Relaxed point defects in KMgP (P4/nmm)

Each is one defect in a periodic cell, named by the atoms that it adds and removes. Nearby atoms may have rearranged, and its site needn't be the most stable one. Unless it was free, the lattice is the bulk crystal's, which may come from another functional.

P in place of one Mg atom (K16Mg15P17, charge +1), relaxed in r2SCAN:
48
Lattice="0 8.8936 -7.5635 8.8936 0 -7.5635 -8.8936 0 -7.5635" pbc="T T T"
K -1.118 7.774 -19.969
K 1.105 5.574 -17.86
P -1.106 3.337 -16.529
P -5.559 7.806 -16.485
P -1.12 7.782 -16.528
P 3.338 7.779 -16.516
Mg -3.331 3.334 -15.127
Mg 1.093 3.374 -15.136
Mg -5.561 5.528 -15.094
Mg -1.114 5.56 -15.128
Mg 3.334 5.591 -15.091
Mg -3.322 7.747 -15.137
Mg 1.106 7.782 -15.127
Mg 5.561 7.784 -15.128
P 1.22 1.111 -13.809
P -3.334 5.559 -13.727
P 1.107 5.56 -13.726
P 5.559 5.559 -13.732
K -5.561 3.321 -12.398
K -1.12 3.345 -12.398
K 3.33 3.349 -12.413
K -5.555 7.771 -12.417
K -1.107 7.776 -12.4
K 3.336 7.798 -12.398
K -3.354 1.108 -10.27
K 1.133 1.113 -10.296
K 5.536 1.111 -10.296
K 1.103 5.546 -10.294
K 5.562 5.543 -10.297
K -3.328 5.57 -10.292
P -1.12 3.335 -8.961
P 3.331 3.338 -8.952
P -1.105 7.782 -8.96
P -5.558 3.304 -8.912
P -5.562 1.116 -7.581
Mg -1.1 1.114 -7.614
Mg 3.335 1.112 -7.562
Mg 7.768 1.111 -7.615
Mg 1.107 3.335 -7.564
Mg -3.319 3.372 -7.571
Mg -1.112 5.559 -7.564
Mg 1.098 7.745 -7.576
P -3.443 1.116 -6.244
P 1.088 1.115 -6.174
P 5.58 1.109 -6.171
P 1.109 5.56 -6.168
K -1.107 3.347 -4.839
K 1.128 1.115 -2.707

K in place of one P atom (K17Mg16P15, charge +2), relaxed in r2SCAN:
48
Lattice="0 8.8936 -7.5635 8.8936 0 -7.5635 -8.8936 0 -7.5635" pbc="T T T"
K -1.385 7.391 -19.833
K 1.148 5.632 -17.903
P -1.123 3.368 -16.633
P -5.539 7.772 -16.613
P -1.076 7.799 -16.526
P 3.357 7.788 -16.454
Mg 1.117 3.393 -15.342
Mg -1.112 5.571 -15.174
Mg -3.333 7.797 -15.181
Mg -3.305 3.359 -15.135
Mg 3.337 5.538 -15.14
Mg -5.553 5.583 -15.149
Mg 1.122 7.734 -15.062
Mg 5.586 7.761 -15.126
P 5.554 5.523 -13.788
P -3.338 5.593 -13.787
P 1.097 5.446 -13.744
K 0.375 1.113 -12.62
K -5.549 3.366 -12.407
K 3.494 3.459 -12.408
K -5.392 7.645 -12.394
K -1.122 7.805 -12.417
K 3.338 7.755 -12.41
K -1.394 3.733 -12.259
K 5.433 1.113 -10.381
K -3.293 1.11 -10.323
K 1.15 5.486 -10.338
K 5.509 5.516 -10.259
K -3.382 5.595 -10.23
K 1.219 1.111 -9.753
P -1.124 7.75 -9.055
P -5.54 3.346 -9.035
P -1.08 3.321 -8.95
P 3.355 3.329 -8.902
Mg 7.655 1.115 -7.92
Mg 1.121 7.724 -7.781
Mg -5.543 1.11 -7.705
Mg -3.331 3.316 -7.608
Mg -1.11 5.544 -7.602
Mg -1.132 1.109 -7.529
Mg 3.427 1.114 -7.463
Mg 1.126 3.382 -7.497
P -3.4 1.108 -6.206
P 1.137 1.112 -6.178
P 5.755 1.112 -6.159
P 1.099 5.67 -6.183
K -1.118 3.306 -4.859
K 1.151 1.111 -2.845

K in place of one P atom (K17Mg16P15, charge +4), relaxed in r2SCAN:
48
Lattice="0 8.8936 -7.5635 8.8936 0 -7.5635 -8.8936 0 -7.5635" pbc="T T T"
K -1.389 7.45 -19.804
K 1.135 5.749 -17.956
P -1.11 3.346 -16.562
P -5.561 7.789 -16.541
P -1.099 7.786 -16.478
P 3.345 7.786 -16.453
Mg 1.112 3.68 -15.499
Mg -3.347 3.377 -15.072
Mg -5.531 5.538 -15.084
Mg -1.144 5.593 -15.096
Mg 3.364 5.577 -15.086
Mg 5.547 7.738 -15.075
Mg -3.305 7.762 -15.102
Mg 1.117 7.759 -15.062
P 1.099 5.429 -13.716
P 5.554 5.536 -13.73
P -3.343 5.579 -13.721
K 0.611 1.132 -13.209
K -5.576 3.326 -12.361
K -1.094 7.816 -12.368
K 3.319 7.785 -12.363
K 3.539 3.526 -12.343
K -5.365 7.592 -12.342
K -1.398 3.672 -12.23
K -3.171 1.113 -10.374
K 5.318 1.106 -10.433
K 1.132 5.371 -10.39
K 5.531 5.529 -10.213
K -3.367 5.59 -10.224
K 1.153 1.109 -9.893
P -5.561 3.327 -8.974
P -1.11 7.769 -8.992
P -1.096 3.326 -8.916
P 3.348 3.333 -8.891
Mg 7.37 1.111 -8.043
Mg -5.253 1.112 -7.877
Mg 1.113 7.437 -7.929
Mg -1.118 1.11 -7.513
Mg 3.382 1.112 -7.483
Mg -3.304 3.352 -7.544
Mg 1.119 3.355 -7.499
Mg -1.141 5.523 -7.538
P -3.431 1.109 -6.166
P 1.126 1.11 -6.16
P 1.101 5.68 -6.152
P 5.738 1.112 -6.145
K -1.101 3.305 -4.807
K 1.128 1.107 -2.854

K in place of one P atom (K17Mg16P15, charge -2), relaxed in r2SCAN:
48
Lattice="0 8.8936 -7.5635 8.8936 0 -7.5635 -8.8936 0 -7.5635" pbc="T T T"
K -1.537 7.321 -19.826
K 1.127 5.538 -17.844
P -1.181 3.441 -16.735
P -5.474 7.719 -16.726
P -1.06 7.848 -16.614
P 3.352 7.817 -16.49
Mg 3.262 5.528 -15.159
Mg -1.079 5.592 -15.249
Mg -3.324 7.829 -15.245
Mg 5.593 7.789 -15.22
Mg -3.235 3.356 -15.143
Mg -5.548 5.658 -15.146
Mg 1.127 7.831 -15.127
Mg 0.987 3.185 -14.914
P 5.523 5.528 -13.861
P -3.295 5.613 -13.809
P 1.072 5.679 -13.787
K 0.435 0.566 -12.522
K -1.098 7.814 -12.472
K 3.322 7.762 -12.486
K -5.503 3.405 -12.445
K 3.443 3.46 -12.381
K -1.225 3.649 -12.318
K -5.307 7.683 -12.328
K 5.444 1.165 -10.39
K 1.162 5.458 -10.381
K -3.37 1.131 -10.282
K 5.441 5.453 -10.31
K -3.409 5.51 -10.237
K 1.294 1.281 -9.867
P -1.198 7.701 -9.193
P -5.623 3.284 -8.935
P -1.085 3.35 -8.94
P 3.37 3.37 -8.781
Mg 7.86 1.151 -7.808
Mg 1.138 7.869 -7.775
Mg -1.113 5.591 -7.667
Mg -1.077 1.136 -7.567
Mg -3.379 3.27 -7.601
Mg 1.127 3.432 -7.457
Mg 3.436 1.134 -7.447
Mg -5.745 1.013 -7.336
P -3.237 1.086 -6.225
P 5.72 1.081 -6.173
P 1.157 1.165 -6.167
P 1.071 5.703 -6.177
K -1.139 3.325 -4.924
K 1.167 1.165 -2.776

K in place of one P atom (K17Mg16P15, charge -4), relaxed in r2SCAN:
48
Lattice="0 8.8936 -7.5635 8.8936 0 -7.5635 -8.8936 0 -7.5635" pbc="T T T"
K -1.313 7.582 -19.955
K 1.099 5.631 -17.914
P -1.163 3.39 -16.701
P -5.503 7.722 -16.71
P -1.107 7.791 -16.472
P 3.323 7.8 -16.485
Mg -1.084 5.521 -15.217
Mg 3.313 5.522 -15.234
Mg -3.378 7.81 -15.216
Mg 5.601 7.805 -15.232
Mg -0.95 1.102 -15.094
Mg 1.121 3.179 -15.081
Mg 1.115 7.757 -15.061
Mg -7.793 7.934 -15.102
P -3.333 5.561 -13.856
P 1.124 5.585 -13.783
P 5.557 5.559 -13.849
K 1.107 1.084 -12.49
K -5.534 3.359 -12.518
K -1.13 7.761 -12.519
K 3.349 7.766 -12.5
K -1.301 3.533 -12.381
K 3.519 3.536 -12.387
K -5.364 7.586 -12.384
K -3.26 1.099 -10.351
K 5.484 1.128 -10.353
K 1.127 5.471 -10.354
K -3.338 5.559 -10.334
K 5.559 5.553 -10.32
K 1.115 1.123 -9.697
P -5.474 3.419 -9.221
P -1.19 7.693 -9.224
P -1.096 3.319 -8.911
P 3.335 3.331 -8.897
Mg -3.377 3.311 -7.665
Mg -1.089 5.595 -7.666
Mg 3.31 5.6 -7.651
Mg 5.605 3.307 -7.647
Mg -5.722 1.121 -7.529
Mg -1.143 1.115 -7.489
Mg 3.368 1.11 -7.49
Mg 1.111 3.364 -7.486
P -3.323 1.122 -6.212
P 1.113 1.111 -6.166
P 5.544 1.098 -6.213
P 1.1 5.543 -6.212
K -1.128 3.351 -4.934
K 1.115 1.116 -2.772

K in place of one P atom (K17Mg16P15, charge +3, atomic moments summing to 0.4 μB), relaxed in r2SCAN:
48
Lattice="0 8.8936 -7.5635 8.8936 0 -7.5635 -8.8936 0 -7.5635" pbc="T T T"
K -1.371 7.295 -19.783
K 1.178 5.663 -17.914
P -1.104 3.36 -16.605
P -5.552 7.785 -16.577
P -1.066 7.795 -16.528
P 3.371 7.785 -16.445
Mg 1.123 3.512 -15.396
Mg -1.116 5.591 -15.154
Mg -3.311 7.792 -15.167
Mg -3.306 3.374 -15.097
Mg 3.354 5.547 -15.113
Mg -5.54 5.566 -15.123
Mg 1.134 7.748 -15.069
Mg 5.587 7.741 -15.092
P 5.561 5.506 -13.773
P -3.34 5.61 -13.771
P 1.099 5.442 -13.729
K 0.1 1.173 -12.708
K -5.557 3.356 -12.392
K 3.495 3.445 -12.409
K -5.41 7.668 -12.413
K -1.107 7.834 -12.407
K 3.341 7.758 -12.392
K -1.407 3.856 -12.185
K 5.377 1.107 -10.42
K -3.265 1.107 -10.339
K 1.182 5.453 -10.345
K 5.497 5.502 -10.236
K -3.411 5.622 -10.223
K 1.257 1.102 -9.841
P -5.548 3.33 -9.005
P -1.068 3.314 -8.963
P -1.105 7.75 -9.034
P 3.373 3.327 -8.894
Mg 7.515 1.108 -8.019
Mg -5.43 1.11 -7.752
Mg 1.121 7.611 -7.818
Mg -3.307 3.319 -7.6
Mg -1.112 5.518 -7.592
Mg -1.105 1.107 -7.55
Mg 3.428 1.11 -7.465
Mg 1.137 3.359 -7.511
P -3.387 1.108 -6.207
P 1.146 1.108 -6.177
P 1.104 5.658 -6.173
P 5.772 1.113 -6.148
K -1.101 3.281 -4.847
K 1.165 1.107 -2.859

K in place of one P atom (K17Mg16P15, charge +1, atomic moments summing to 0.4 μB), relaxed in r2SCAN:
48
Lattice="0 8.8936 -7.5635 8.8936 0 -7.5635 -8.8936 0 -7.5635" pbc="T T T"
K -1.275 7.294 -19.831
K 1.183 5.626 -17.898
P -1.176 3.425 -16.731
P -5.564 7.791 -16.581
P -1.061 7.805 -16.559
P 3.388 7.761 -16.392
Mg 1.036 3.32 -15.33
Mg -3.285 3.369 -15.161
Mg -1.117 5.576 -15.23
Mg -3.329 7.813 -15.195
Mg 3.332 5.503 -15.111
Mg -5.562 5.59 -15.146
Mg 1.133 7.728 -15.066
Mg 5.628 7.765 -15.106
P 1.077 5.441 -13.751
P 5.573 5.498 -13.787
P -3.339 5.614 -13.809
K 0.038 1.257 -12.481
K 3.447 3.349 -12.417
K -5.539 3.375 -12.422
K -5.412 7.683 -12.374
K 3.356 7.741 -12.433
K -1.126 7.827 -12.433
K -1.396 3.891 -12.232
K 5.417 1.109 -10.392
K -3.335 1.102 -10.303
K 1.176 5.521 -10.306
K 5.456 5.529 -10.293
K -3.418 5.616 -10.207
K 1.339 1.058 -9.845
P -1.119 7.747 -9.057
P -5.56 3.321 -8.996
P -1.062 3.304 -9.004
P 3.371 3.329 -8.897
Mg 7.737 1.164 -7.932
Mg 1.106 7.794 -7.661
Mg -5.596 1.095 -7.576
Mg -1.093 1.105 -7.58
Mg -3.318 3.293 -7.621
Mg -1.09 5.525 -7.635
Mg 3.452 1.112 -7.451
Mg 1.141 3.349 -7.536
P -3.323 1.106 -6.233
P 1.154 1.099 -6.182
P 5.77 1.131 -6.157
P 1.103 5.6 -6.206
K -1.105 3.282 -4.892
K 1.176 1.101 -2.831

K in place of one P atom (K17Mg16P15, charge -1, atomic moments summing to 0.5 μB), relaxed in r2SCAN:
48
Lattice="0 8.8936 -7.5635 8.8936 0 -7.5635 -8.8936 0 -7.5635" pbc="T T T"
K -1.572 7.259 -19.701
K 1.144 5.575 -17.856
P -1.223 3.484 -16.781
P -5.441 7.689 -16.758
P -1.046 7.862 -16.581
P 3.374 7.82 -16.473
Mg -1.102 5.604 -15.253
Mg 3.285 5.542 -15.168
Mg -3.31 7.806 -15.246
Mg 5.61 7.814 -15.157
Mg 0.956 3.251 -15.094
Mg -3.267 3.383 -15.135
Mg -5.527 5.633 -15.129
Mg 1.131 7.813 -15.111
P 5.521 5.528 -13.847
P -3.291 5.617 -13.776
P 1.074 5.614 -13.801
K 0.378 0.511 -12.62
K 3.348 3.362 -12.502
K 3.311 7.751 -12.483
K -5.502 3.402 -12.403
K -1.101 7.806 -12.43
K -1.2 3.616 -12.337
K -5.326 7.708 -12.339
K 5.414 1.185 -10.376
K 1.178 5.434 -10.365
K 5.359 5.386 -10.366
K -3.331 1.14 -10.295
K -3.34 5.573 -10.205
K 1.263 1.253 -9.856
P -1.101 7.8 -9.045
P -5.606 3.298 -8.943
P -1.082 3.375 -8.921
P 3.354 3.362 -8.79
Mg 7.799 1.264 -7.814
Mg 1.24 7.816 -7.769
Mg -1.091 1.139 -7.551
Mg -3.361 3.292 -7.609
Mg -1.09 5.608 -7.604
Mg -5.668 0.977 -7.509
Mg 3.424 1.139 -7.439
Mg 1.129 3.422 -7.445
P -3.293 1.087 -6.236
P 5.715 1.118 -6.149
P 1.144 1.151 -6.148
P 1.101 5.702 -6.147
K -1.152 3.31 -4.922
K 1.16 1.157 -2.777

K in place of one P atom (K17Mg16P15, charge -3, atomic moments summing to 0.5 μB), loosely relaxed in r2SCAN:
48
Lattice="0 8.8936 -7.5635 8.8936 0 -7.5635 -8.8936 0 -7.5635" pbc="T T T"
K -1.337 7.563 -19.95
K 1.103 5.585 -17.91
P -1.152 3.38 -16.691
P -5.515 7.74 -16.695
P -1.102 7.797 -16.511
P 3.322 7.8 -16.528
Mg -1.083 5.527 -15.225
Mg 3.307 5.527 -15.236
Mg -3.37 7.811 -15.222
Mg 5.593 7.807 -15.24
Mg -0.989 1.099 -15.091
Mg 1.12 3.211 -15.061
Mg 1.114 7.761 -15.079
Mg -7.797 7.898 -15.098
P -3.329 5.563 -13.851
P 5.554 5.562 -13.87
P 1.119 5.597 -13.785
K 1.095 1.044 -12.461
K -5.537 3.354 -12.513
K -1.123 7.766 -12.512
K 3.343 7.771 -12.495
K -1.296 3.541 -12.39
K 3.535 3.556 -12.372
K -5.347 7.576 -12.393
K 5.523 1.128 -10.356
K 1.124 5.505 -10.359
K -3.299 1.106 -10.349
K -3.338 5.55 -10.31
K 5.555 5.556 -10.316
K 1.119 1.136 -9.686
P -5.5 3.391 -9.182
P -1.175 7.711 -9.2
P -1.101 3.322 -8.946
P 3.335 3.333 -8.922
Mg -3.372 3.308 -7.662
Mg 5.603 3.31 -7.651
Mg -1.089 5.592 -7.671
Mg 3.312 5.601 -7.654
Mg -5.683 1.12 -7.505
Mg -1.139 1.115 -7.504
Mg 3.369 1.113 -7.505
Mg 1.112 3.368 -7.499
P -3.308 1.116 -6.207
P 1.115 1.114 -6.177
P 5.541 1.1 -6.212
P 1.103 5.542 -6.207
K -1.124 3.348 -4.93
K 1.112 1.115 -2.746

Mg in place of one P atom (K16Mg17P15, charge -3), relaxed in r2SCAN:
48
Lattice="0 8.8936 -7.5635 8.8936 0 -7.5635 -8.8936 0 -7.5635" pbc="T T T"
K -1.217 7.675 -19.9
K 1.107 5.622 -17.896
P -5.503 7.725 -16.652
P -1.164 3.389 -16.649
P -1.118 7.775 -16.484
P 3.34 7.779 -16.496
Mg -1.1 5.539 -15.169
Mg 3.323 5.542 -15.177
Mg -3.356 7.793 -15.169
Mg 5.577 7.793 -15.176
Mg -1.035 1.111 -15.078
Mg 1.113 3.262 -15.076
Mg 1.112 7.782 -15.11
Mg -7.783 7.858 -15.079
P -3.336 5.558 -13.777
P 1.116 5.623 -13.77
P 5.557 5.557 -13.777
Mg 1.111 1.113 -13.247
K -5.555 3.339 -12.472
K -1.117 7.778 -12.472
K 3.33 7.786 -12.466
K -1.211 3.432 -12.337
K 3.437 3.441 -12.337
K -5.463 7.683 -12.338
K -3.271 1.104 -10.332
K 5.496 1.118 -10.332
K 1.119 5.49 -10.332
K -3.335 5.558 -10.319
K 5.56 5.556 -10.322
K 1.112 1.111 -10.008
P -5.496 3.395 -9.109
P -1.168 7.722 -9.109
P -1.114 3.338 -8.93
P 3.345 3.343 -8.92
Mg -3.352 3.321 -7.612
Mg 5.58 3.323 -7.605
Mg -1.1 5.575 -7.613
Mg 3.324 5.579 -7.606
Mg -5.634 1.114 -7.515
Mg -1.112 1.111 -7.545
Mg 3.336 1.112 -7.547
Mg 1.113 3.334 -7.546
P -3.273 1.115 -6.203
P 1.112 1.112 -6.169
P 5.496 1.107 -6.207
P 1.108 5.495 -6.208
K -1.108 3.331 -4.903
K 1.115 1.114 -2.685

Mg in place of one P atom (K16Mg17P15, charge -2, atomic moments summing to 0.3 μB), relaxed in r2SCAN:
48
Lattice="0 8.8936 -7.5635 8.8936 0 -7.5635 -8.8936 0 -7.5635" pbc="T T T"
K -1.196 7.708 -19.924
K 1.094 5.64 -17.886
P -1.193 3.408 -16.67
P -5.491 7.706 -16.672
P -1.121 7.78 -16.482
P 3.339 7.77 -16.468
Mg 1.041 3.291 -15.151
Mg -1.125 5.549 -15.163
Mg -7.726 7.825 -15.151
Mg -3.352 7.777 -15.163
Mg -1.079 1.174 -15.147
Mg 3.311 5.539 -15.141
Mg 1.102 7.772 -15.093
Mg 5.569 7.798 -15.139
P -3.344 5.558 -13.756
P 1.091 5.582 -13.759
P 5.55 5.558 -13.752
Mg 1.103 1.111 -13.269
K 3.328 7.78 -12.453
K -5.557 3.346 -12.429
K 3.402 3.409 -12.361
K -1.131 7.769 -12.432
K -1.233 3.449 -12.316
K -5.455 7.67 -12.316
K -3.26 1.102 -10.322
K 5.473 1.12 -10.322
K 1.115 5.476 -10.322
K -3.342 5.559 -10.256
K 5.55 5.556 -10.341
K 1.104 1.111 -9.979
P -5.542 3.358 -9.031
P -1.142 7.759 -9.032
P -1.13 3.348 -8.904
P 3.33 3.338 -8.919
Mg -5.608 1.048 -7.585
Mg -3.361 3.318 -7.576
Mg 5.559 3.339 -7.598
Mg -1.104 5.579 -7.576
Mg 3.332 5.568 -7.6
Mg -1.129 1.11 -7.529
Mg 3.336 1.113 -7.53
Mg 1.106 3.345 -7.53
P -3.316 1.099 -6.193
P 1.103 1.112 -6.155
P 5.522 1.124 -6.193
P 1.117 5.534 -6.193
K -1.122 3.338 -4.89
K 1.102 1.11 -2.711

Mg in place of one K atom (K15Mg17P16, charge +1), loosely relaxed in r2SCAN:
48
Lattice="0 8.8936 -7.5635 8.8936 0 -7.5635 -8.8936 0 -7.5635" pbc="T T T"
K -1.032 7.887 -19.969
K 1.096 5.618 -17.893
P -1.146 3.357 -16.594
P -5.557 7.768 -16.593
P -1.016 7.909 -16.536
P 3.216 7.875 -16.536
Mg 1.094 3.326 -15.21
Mg -1.109 5.544 -15.161
Mg 3.301 5.538 -15.162
Mg -3.376 7.802 -15.153
Mg 5.557 7.799 -15.167
Mg 1.104 7.711 -15.021
P 1.089 1.113 -13.848
P -3.347 5.562 -13.824
P 5.546 5.556 -13.831
P 1.094 5.512 -13.742
K -1.031 3.231 -12.405
K 3.202 3.226 -12.388
K -5.527 3.375 -12.4
K -1.175 7.73 -12.388
K 3.366 7.745 -12.403
K -5.692 7.892 -12.389
K -3.294 1.11 -10.33
K 5.482 1.115 -10.329
K 1.1 5.499 -10.329
K -3.359 5.557 -10.343
K 5.537 5.559 -10.344
Mg 0.994 1.111 -9.276
P -1.016 3.211 -8.972
P 3.215 3.242 -8.973
P -5.558 3.349 -9.03
P -1.144 7.763 -9.032
Mg -5.591 1.112 -7.645
Mg 7.77 1.112 -7.648
Mg -3.376 3.314 -7.595
Mg 5.556 3.321 -7.599
Mg -1.108 5.575 -7.601
Mg 3.303 5.58 -7.594
Mg 1.094 7.793 -7.646
Mg 3.376 1.112 -7.486
Mg 1.104 3.406 -7.457
Mg -1.214 1.112 -7.425
P -3.411 1.114 -6.167
P 1.091 1.111 -6.203
P 5.579 1.111 -6.188
P 1.092 5.607 -6.179
K -1.173 3.388 -4.828
K 1.093 1.112 -2.803

P in place of one Mg atom (K32Mg31P33, charge +3), relaxed in r2SCAN:
96
Lattice="8.8936 8.8936 -7.5635 8.8936 -8.8936 -7.5635 -8.8936 8.8936 -7.5635" pbc="T T T"
K 7.749 7.737 -19.951
K 5.604 5.592 -17.865
K 10.019 5.557 -17.84
K 5.563 10.005 -17.848
P 7.767 3.339 -16.519
P 12.229 3.327 -16.495
P 3.335 7.71 -16.518
P 7.787 7.78 -16.526
P 3.334 12.3 -16.518
P 3.335 2.984 -16.355
Mg 7.85 1.112 -15.263
Mg 16.608 1.111 -15.262
P 3.336 1.113 -15.127
Mg 12.229 1.112 -15.128
Mg 10.014 3.349 -15.113
Mg 1.049 3.397 -15.126
Mg 5.621 3.398 -15.127
Mg 7.81 5.586 -15.127
Mg 1.098 7.789 -15.141
Mg 5.573 7.79 -15.141
Mg 3.336 10.005 -15.127
Mg 1.097 12.22 -15.141
Mg 1.049 16.613 -15.126
Mg 3.335 5.626 -14.99
Mg 3.335 14.383 -14.99
P 1.466 1.111 -13.898
P 5.205 1.112 -13.897
P 1.121 10.005 -13.76
P 5.551 10.005 -13.76
P 9.933 1.112 -13.736
P 14.523 1.111 -13.736
P 1.107 5.543 -13.735
P 5.563 5.543 -13.735
P 10.004 5.564 -13.727
P 1.107 14.467 -13.735
K 7.814 -1.156 -12.388
K 12.228 -1.115 -12.405
K 12.229 3.338 -12.405
K -1.145 3.376 -12.387
K 7.815 3.377 -12.389
K -1.109 7.794 -12.414
K 3.336 7.82 -12.372
K 7.779 7.794 -12.414
K -1.109 12.214 -12.414
K 3.335 12.187 -12.371
K 3.335 -1.182 -12.341
K 3.335 3.406 -12.341
K 5.546 -3.338 -10.277
K 9.964 -3.303 -10.301
K 1.137 1.112 -10.267
K 5.536 1.111 -10.267
K 10.003 1.111 -10.286
K -3.292 5.527 -10.302
K 9.962 5.527 -10.301
K 1.125 5.562 -10.277
K 5.546 5.561 -10.276
K -3.265 10.006 -10.349
K 1.154 10.004 -10.32
K 5.519 10.005 -10.32
P 7.797 -5.556 -8.956
P 3.335 -1.112 -8.952
P 7.777 -1.115 -8.963
P -1.107 3.336 -8.963
P 3.335 3.335 -8.952
P 7.777 3.336 -8.964
P -1.127 7.778 -8.955
P 7.797 7.777 -8.955
P 3.335 7.79 -8.931
P -5.559 8.136 -8.79
Mg 3.335 -3.326 -7.557
Mg 7.755 -3.309 -7.564
Mg 1.12 -1.104 -7.563
Mg 5.551 -1.105 -7.564
Mg -1.102 1.112 -7.57
Mg 3.336 1.112 -7.564
Mg 7.773 1.11 -7.571
Mg -3.321 3.326 -7.578
Mg 1.119 3.328 -7.564
Mg 5.552 3.327 -7.564
Mg -1.085 5.531 -7.564
Mg 3.335 5.549 -7.557
Mg 7.754 5.53 -7.564
Mg -3.273 7.72 -7.563
Mg 5.551 -5.545 -7.55
Mg 1.12 7.768 -7.549
Mg 5.55 7.767 -7.549
P 5.561 -3.331 -6.164
P 1.113 1.113 -6.175
P 5.559 1.111 -6.175
P -3.331 5.573 -6.172
P 1.11 5.554 -6.164
P 5.561 5.553 -6.165
K 3.335 -1.087 -4.86
K -1.115 3.322 -4.851
K 3.336 3.31 -4.859
K 1.042 1.112 -2.786

One P vacancy (K32Mg32P31, charge +3), relaxed in r2SCAN:
95
Lattice="8.8936 8.8936 -7.5635 8.8936 -8.8936 -7.5635 -8.8936 8.8936 -7.5635" pbc="T T T"
K 7.652 7.652 -19.921
K 10.005 5.549 -17.835
K 5.555 5.555 -17.846
K 5.549 10.005 -17.835
P 3.316 3.315 -16.497
P 7.772 3.331 -16.517
P 12.238 3.331 -16.517
P 3.331 7.772 -16.517
P 7.784 7.785 -16.536
P 3.331 12.238 -16.517
Mg 3.631 1.112 -15.368
Mg 16.379 1.112 -15.369
Mg 1.111 3.631 -15.368
Mg 1.112 16.379 -15.368
Mg 7.8 1.112 -15.149
Mg 12.211 1.112 -15.149
Mg 10.006 3.339 -15.121
Mg 5.614 3.378 -15.098
Mg 14.396 3.378 -15.098
Mg 3.378 5.614 -15.098
Mg 7.799 5.571 -15.14
Mg 12.211 5.571 -15.141
Mg 1.112 7.799 -15.149
Mg 5.571 7.799 -15.14
Mg 10.005 7.78 -15.13
Mg 3.338 10.006 -15.121
Mg 7.779 10.006 -15.13
Mg 1.112 12.211 -15.149
Mg 5.571 12.212 -15.141
Mg 3.378 14.396 -15.098
P 10.005 5.561 -13.75
P 5.561 10.006 -13.75
P 5.512 1.112 -13.725
P 10.006 1.112 -13.743
P 14.498 1.112 -13.725
P 1.112 5.512 -13.725
P 5.575 5.575 -13.734
P 1.112 10.006 -13.743
P 1.112 14.498 -13.725
K 3.465 -1.243 -12.358
K 7.792 -1.103 -12.404
K 12.218 -1.103 -12.404
K 7.792 3.327 -12.404
K 12.218 3.328 -12.403
K -1.242 3.465 -12.358
K 3.466 3.466 -12.358
K -1.103 7.792 -12.404
K 3.326 7.792 -12.404
K 7.788 7.789 -12.426
K -1.104 12.218 -12.404
K 3.327 12.219 -12.403
K 10.004 -3.197 -10.402
K 10.005 5.421 -10.402
K -3.197 10.004 -10.402
K 5.421 10.005 -10.402
K 5.562 -3.339 -10.281
K 5.571 1.111 -10.273
K 10.005 1.112 -10.3
K -3.339 5.562 -10.281
K 1.112 5.57 -10.273
K 5.563 5.562 -10.281
K 1.112 10.005 -10.3
K 1.113 1.113 -10.149
P 3.332 -1.109 -8.973
P 7.785 -1.122 -8.954
P -1.109 3.332 -8.973
P 3.333 3.333 -8.973
P 7.786 3.345 -8.954
P -1.122 7.786 -8.954
P 3.345 7.786 -8.954
P 7.801 -5.578 -8.933
P -5.578 7.801 -8.933
P 7.801 7.802 -8.933
Mg 5.546 -1.095 -7.577
Mg 3.339 1.112 -7.567
Mg 7.779 1.112 -7.558
Mg 1.112 3.339 -7.567
Mg 5.547 3.318 -7.577
Mg -1.095 5.546 -7.577
Mg 3.318 5.547 -7.577
Mg 1.112 7.779 -7.558
Mg 7.739 -3.279 -7.534
Mg 7.739 5.503 -7.535
Mg -3.279 7.74 -7.534
Mg 5.503 7.739 -7.535
P 5.542 -3.318 -6.171
P 1.112 1.113 -6.2
P 5.558 1.112 -6.187
P -3.318 5.542 -6.17
P 5.542 5.542 -6.171
P 1.112 5.558 -6.187
K 3.327 -1.104 -4.863
K -1.104 3.327 -4.863
K 3.329 3.329 -4.862
K 1.112 1.111 -2.838
